Relaxed crystal structures

BaIr3B2 (P6/mmm), relaxed in r2SCAN:
{"group": "P6/mmm", "cell": {"a": 5.79, "c": 2.949}, "sites": [["Ba", "1a", 0, 0, 0], ["Ir", "3g", 0.5, 0, 0.5], ["B", "2c", "1/3", "2/3", 0]]}
